Relaxed structures: Fm-3m Co2MnGe(110) on P6/mmm LaZn5(10-10)

1 cell of Co2MnGe(110) on 1 of LaZn5(10-10), with [1-10] along [0001]; the film is strained by +4.3% and −4.6% in the plane and +0.1% along its normal. The learned potential PET-MAD placed the film on the substrate, for up to three pairs of terminations. DFT then relaxed up to 6 Å on each side of the interface, with the rest of the substrate held and the rest of the film rigid, and the same atoms of each slab alone.

The interface (12 Co, 6 Ge, 3 La, 6 Mn and 15 Zn atoms), relaxed in r2SCAN+rVV10:
42
Lattice="4.1829 0 0 0 5.4098 0 0 0 38.4" pbc="T T F"
Zn 2.087 1.277 7.052
Zn 2.086 4.127 7.056
Zn 4.177 2.7 7.406
La 0 5.407 9.066
Zn 2.089 2.702 9.227
Zn 4.181 2.702 10.693
Zn 2.09 1.341 11.467
Zn 2.091 4.071 11.46
Zn 0 0 12.207
Zn 2.091 0 13.769
La 0 2.705 13.769
Zn 0 0 15.363
Zn 2.092 1.304 16.141
Zn 2.091 4.106 16.141
Zn 0.001 2.705 16.873
Zn 2.092 2.705 18.333
La 4.181 0 18.579
Zn 0.002 2.705 19.649
Mn 2.094 2.705 21.239
Ge 2.094 0 21.45
Co 0.003 1.263 21.517
Co 0.003 4.146 21.517
Mn 0.003 0 23.537
Co 2.094 1.364 23.45
Ge 0.003 2.705 23.475
Co 2.094 4.045 23.45
Ge 2.094 0 25.485
Co 0.003 1.36 25.518
Mn 2.095 2.705 25.501
Co 0.003 4.049 25.518
Mn 0.003 0 27.533
Co 2.095 1.352 27.533
Ge 0.003 2.705 27.533
Co 2.095 4.057 27.533
Ge 2.095 0 29.54
Co 0.003 1.352 29.54
Mn 2.095 2.705 29.54
Co 0.003 4.057 29.54
Mn 0.003 0 31.547
Co 2.095 1.352 31.547
Ge 0.003 2.705 31.547
Co 2.095 4.057 31.547

The slab of P6/mmm LaZn5(10-10) alone (3 La and 15 Zn atoms), relaxed in r2SCAN+rVV10:
18
Lattice="4.1829 0 0 0 5.4098 0 0 0 25.92" pbc="T T F"
Zn 2.087 1.277 6.575
Zn 2.086 4.127 6.578
Zn 4.177 2.7 6.928
La 0 5.407 8.588
Zn 2.089 2.702 8.749
Zn 4.181 2.702 10.216
Zn 2.09 1.341 10.989
Zn 2.091 4.071 10.983
Zn 0 0 11.729
Zn 2.091 0 13.291
La 0 2.705 13.291
Zn 0 0 14.845
Zn 2.092 1.317 15.698
Zn 2.092 4.092 15.697
Zn 0.001 2.704 16.402
La 0 5.409 17.942
Zn 2.092 2.705 17.968
Zn 0.002 2.704 19.422

The strained slab of Fm-3m Co2MnGe(110) alone (12 Co, 6 Ge and 6 Mn atoms), relaxed in r2SCAN+rVV10:
24
Lattice="4.1829 0 0 0 5.4098 0 0 0 23.04" pbc="T T F"
Ge 2.104 0.006 6.432
Mn 2.104 2.71 6.423
Co 0.013 1.316 6.457
Co 0.013 4.105 6.457
Mn 0.013 0.006 8.481
Co 2.105 1.358 8.476
Ge 0.013 2.711 8.454
Co 2.105 4.063 8.476
Ge 2.104 0.005 10.493
Co 0.013 1.363 10.504
Mn 2.104 2.711 10.499
Co 0.013 4.058 10.504
Mn 0.013 0.005 12.524
Co 2.105 1.358 12.524
Ge 0.013 2.711 12.524
Co 2.105 4.063 12.524
Ge 2.105 0.005 14.53
Co 0.013 1.358 14.53
Mn 2.105 2.711 14.53
Co 0.013 4.063 14.53
Mn 0.013 0.005 16.537
Co 2.105 1.358 16.537
Ge 0.013 2.711 16.537
Co 2.105 4.063 16.537

The interface (12 Co, 6 Ge, 3 La, 6 Mn and 15 Zn atoms), relaxed in r2SCAN+rVV10:
42
Lattice="4.1829 0 0 0 5.4098 0 0 0 38.4" pbc="T T F"
La 4.181 2.705 7.17
Zn 2.088 0.001 7.26
Zn 4.179 0.002 8.709
Zn 2.088 1.387 9.482
Zn 2.088 4.02 9.479
Zn 4.18 2.704 10.267
La 0.002 0 11.798
Zn 2.089 2.702 11.805
Zn 0 2.705 13.324
Zn 2.091 1.353 14.104
Zn 2.091 4.057 14.104
Zn 0 5.409 14.895
La 4.183 2.704 16.369
Zn 2.095 0.001 16.503
Zn 0.02 0 18.328
Zn 2.111 1.394 18.749
Zn 2.111 4.016 18.748
Zn 0.025 2.706 19.321
Mn 2.158 2.706 21.142
Co 0.083 1.269 21.184
Co 0.083 4.143 21.183
Ge 2.173 0.001 21.275
Co 2.173 1.369 23.245
Ge 0.08 2.706 23.206
Co 2.173 4.043 23.245
Mn 0.082 0.001 23.263
Ge 2.177 0.001 25.268
Co 0.085 1.363 25.267
Mn 2.176 2.706 25.273
Co 0.085 4.049 25.267
Mn 0.086 0.001 27.292
Co 2.178 1.354 27.292
Ge 0.086 2.706 27.292
Co 2.178 4.059 27.292
Ge 2.178 0.001 29.299
Co 0.086 1.354 29.299
Mn 2.178 2.706 29.299
Co 0.086 4.059 29.299
Mn 0.086 0.001 31.306
Co 2.178 1.354 31.306
Ge 0.086 2.706 31.306
Co 2.178 4.059 31.306

The slab of P6/mmm LaZn5(10-10) alone (3 La and 15 Zn atoms), relaxed in r2SCAN+rVV10:
18
Lattice="4.1829 0 0 0 5.4098 0 0 0 25.6" pbc="T T F"
La 4.181 2.705 6.697
Zn 2.088 0.001 6.786
Zn 4.179 0.002 8.235
Zn 2.088 1.387 9.008
Zn 2.088 4.02 9.005
Zn 4.18 2.704 9.794
La 0.002 0 11.324
Zn 2.089 2.702 11.331
Zn 0 2.705 12.85
Zn 2.091 1.353 13.631
Zn 2.091 4.057 13.631
Zn 0 0 14.425
Zn 2.091 0 16.002
La 4.182 2.705 15.991
Zn 2.09 1.353 18.267
Zn 2.09 4.058 18.267
Zn 4.182 0.001 18.503
Zn 4.182 2.705 18.982

The interface (12 Co, 6 Ge, 3 La, 6 Mn and 15 Zn atoms), relaxed in r2SCAN+rVV10:
42
Lattice="4.1829 0 0 0 5.4098 0 0 0 38.4" pbc="T T F"
Zn 4.174 5.402 6.846
Zn 2.084 1.282 7.614
Zn 2.086 4.118 7.618
Zn 4.177 2.699 7.949
Zn 2.09 2.702 9.792
La 0.002 5.408 9.828
Zn 4.182 2.702 11.361
Zn 2.091 1.353 12.102
Zn 2.091 4.057 12.102
Zn 0 0 12.883
Zn 2.093 0.003 14.483
La 0.002 2.697 14.474
Zn 0.003 5.401 16.035
Zn 2.095 4.036 16.81
Zn 2.094 1.346 16.85
Zn 0.003 2.685 17.605
Zn 2.093 2.746 19.184
La 0.006 5.395 19.151
Co 0.017 2.719 21.262
Mn 2.107 4.095 21.423
Ge 2.108 1.378 21.457
Co 0.017 0.087 21.572
Co 2.104 0.03 23.477
Mn 0.011 1.428 23.495
Co 2.103 2.739 23.464
Ge 0.011 4.065 23.476
Co 0.023 0.038 25.496
Ge 2.115 1.389 25.508
Co 0.024 2.752 25.516
Mn 2.114 4.097 25.505
Co 2.1 0.04 27.532
Mn 0.008 1.393 27.532
Co 2.1 2.745 27.532
Ge 0.008 4.098 27.532
Co 0.008 0.04 29.538
Ge 2.1 1.393 29.538
Co 0.008 2.745 29.538
Mn 2.1 4.098 29.538
Co 2.1 0.04 31.545
Mn 0.008 1.393 31.545
Co 2.1 2.745 31.545
Ge 0.008 4.098 31.545

The slab of P6/mmm LaZn5(10-10) alone (3 La and 15 Zn atoms), relaxed in r2SCAN+rVV10:
18
Lattice="4.1829 0 0 0 5.4098 0 0 0 25.6" pbc="T T F"
Zn 4.174 5.402 6.697
Zn 2.084 1.282 7.465
Zn 2.086 4.118 7.47
Zn 4.177 2.699 7.8
Zn 2.09 2.702 9.643
La 0.002 5.408 9.679
Zn 4.182 2.702 11.212
Zn 2.091 1.353 11.954
Zn 2.091 4.057 11.954
Zn 0 0 12.735
Zn 2.091 0 14.303
La 0 2.706 14.338
Zn 0 0.001 15.835
Zn 2.092 1.322 16.661
Zn 2.092 4.09 16.662
Zn 0 2.706 17.457
La 0 0.001 18.92
Zn 2.092 2.706 18.912
